Relaxed structures from a DFT study of these cases:
- the reaction In* + 3 HCl(g) + CO(g) → In vacancy holding 3 H + InCl3(CO)(g) at a top In atom (originally bonded to 5 O) on bare bixbyite In2O3(111)
- the reaction InCl3* + CO(g) → InCl3(CO)* at a top In atom (originally bonded to 5 O) on bare bixbyite In2O3(111)
- the reaction InCl3(CO)* + 3 H* (on O) → In vacancy holding 3 H + InCl3(CO)(g) at a top In atom (originally bonded to 5 O) on bare bixbyite In2O3(111)
- the etch reaction 1/2 In2O3(s) + 3 HCl(g) + CO(g) → InCl3(CO)(g) + 1.5 H2O(g) of bulk In2O3 (Ia-3)
- a top In atom (originally bonded to 5 O) carrying 3 Cl (the surface has 3 H on its O atoms) on bare bixbyite In2O3(111)
- a top In atom (originally bonded to 5 O) carrying 3 Cl and 1 CO (the surface has 3 H on its O atoms) on bare bixbyite In2O3(111)

They can include metastable forms and reference structures, such as a clean host or a free molecule. Learned potentials proposed many of the starting structures, and made any amorphous part.

A slab (H3In47O72), relaxed in r2SCAN+rVV10 with the first 40 atoms held:
122
Lattice="14.3236 0 0 -7.1618 12.4046 0 0 0 27.5" pbc="T T F"
O -0.072 6.263 6
O 1.769 9.211 6
O -1.705 9.331 6
O 3.417 6.011 6.369
O -3.668 6.436 6.37
O 0.243 12.359 6.369
O 10.505 0.03 6.508
O 8.788 2.981 6.468
O 1.933 3.287 6.508
O 5.347 3.3 6.468
O 7.343 6.12 6.468
O 9.039 9.083 6.508
In -0.003 8.268 6.784
In 6.966 1.944 6.857
In 9.152 5.06 6.857
In 5.36 5.396 6.857
In -1.804 5.543 6.966
In 3.259 8.071 6.965
In -1.463 11.191 6.966
In 10.611 2.016 7.104
In 3.6 2.203 7.105
In 1.517 5.307 7.093
In 7.267 8.181 7.105
In -3.327 8.433 7.094
In 1.802 11.065 7.093
In 0.326 2.225 7.333
In -5.4 11.005 7.333
In 5.066 11.575 7.333
O 1.904 0.682 7.372
O 12.775 1.308 7.37
O 6.798 10.41 7.373
O 5.116 0.781 7.595
O 11.085 4.04 7.595
O 5.277 7.579 7.595
O -0.346 4.232 7.854
O 3.665 9.989 7.854
O -3.326 10.585 7.854
O 1.596 7.308 8.069
O -1.633 7.364 8.07
O 0.03 10.133 8.069
O 8.808 5.176 8.947
O 7.212 2.207 8.952
O 5.425 5.015 9
O 10.523 1.813 9.224
O 7.478 8.199 9.234
O 3.523 2.406 9.265
O 1.978 11.639 9.348
O 1.931 4.862 9.385
O -3.92 8.305 9.356
O 0.316 1.994 9.467
O -5.603 11.15 9.469
O 5.277 11.682 9.464
In 5.357 1.261 9.738
In 10.533 3.995 9.749
In 2.049 0.841 9.839
In 12.582 1.364 9.825
In 5.584 7.114 9.766
In 6.841 10.22 9.824
In -0.007 4.146 9.975
In 7.183 4.145 9.952
In -3.592 10.341 9.969
In 3.573 10.336 9.97
In 1.725 6.912 10.111
In -2.057 7.456 10.115
In 0.304 10.456 10.114
In 8.727 1.141 10.178
In 8.969 6.989 10.176
In 3.77 4.269 10.307
O -0.322 6.296 10.48
O 1.865 8.994 10.486
O -1.582 9.543 10.477
O -1.938 3.408 10.564
O 5.174 9.024 10.571
O -3.262 12.379 10.58
O 6.828 0.053 10.675
O 10.842 5.895 10.708
O 3.78 6.458 10.738
O 8.88 3.234 10.955
O 7.092 6.067 10.994
O 5.61 3.058 11.073
O 1.651 0.955 11.892
O 12.714 0.977 11.873
O 7.1 10.571 11.867
H 5.977 2.798 11.977
O 0.287 4.065 12.098
O -3.863 10.09 12.088
O 3.493 10.683 12.081
O 9.065 0.659 12.287
O 9.199 7.522 12.326
O 3.165 4.251 12.384
In -0.372 6.063 12.618
O 1.48 7.005 12.611
O -1.938 7.607 12.575
In 2.066 9.137 12.622
In -1.775 9.691 12.61
O 0.336 10.292 12.573
In 7.033 0.136 12.813
In 10.704 6.08 12.837
In -3.889 12.204 12.85
In -1.562 2.98 12.854
In 3.563 6.268 12.86
In 5.328 9.621 12.853
In 11.042 0.212 12.964
In 1.755 2.788 12.998
In 8.589 9.509 12.967
In 8.909 2.874 13.064
In 7.406 6.401 13.07
In 14.294 0.028 13.167
O 6.943 2.178 13.265
O 3.775 8.255 13.441
O -1.915 11.624 13.406
H 5.481 4.63 13.531
O -1.969 4.999 13.454
O 8.955 4.997 13.463
O 10.861 2.281 13.555
O 5.491 5.596 13.602
O 6.907 8.356 13.581
O 3.375 1.683 13.894
O 0.028 2.029 13.941
H 4.238 2.109 13.948
O -5.509 11.346 13.946
O 5.363 11.481 13.943
